Relaxed point defects in Ba6ZnHfB6O18 (R-3)

Each is one defect in a periodic cell, named by the atoms that it adds and removes. Nearby atoms may have rearranged, and its site needn't be the most stable one. Unless it was free, the lattice is the bulk crystal's, which may come from another functional.

One interstitial O atom (B6Ba6HfO19Zn), relaxed in r2SCAN with the lattice free:
33
Lattice="6.4234 3.7167 3.3191 -6.3662 3.6956 3.2254 0.0106 -7.3416 3.1884" pbc="T T T"
O 0.7 1.589 1.896
B -1.398 -1.349 2.195
B 2.107 -0.651 2.443
B -0.511 2.087 2.455
Ba -3.233 1.141 3.447
Ba 0.678 -3.309 3.454
O -1.143 -1.057 3.549
O 0.834 -5.902 3.643
Ba 2.685 2.229 3.619
O 1.728 -0.441 3.799
O -0.501 1.814 3.804
O -4.613 -0.943 4.394
O 3.155 -3.607 4.561
O 4.838 3.415 4.633
O 1.546 4.582 4.595
Hf 0.004 0.021 4.861
O -4.998 2.192 4.915
O -1.42 -4.535 4.997
O -0.454 5.809 5.137
O 4.782 1.064 5.164
O -3.094 3.637 5.239
O 1.239 1.298 5.927
O -1.712 0.452 5.956
O 0.38 -1.589 6.069
Ba -2.709 -2.225 6.222
Ba 3.256 -1.086 6.184
Ba -0.566 3.371 6.265
B -2.033 0.602 7.314
B 1.685 1.484 7.261
B 0.531 -1.926 7.43
O 2.039 0.38 7.97
O -1.186 1.338 8.112
Zn -0.253 0.079 9.46
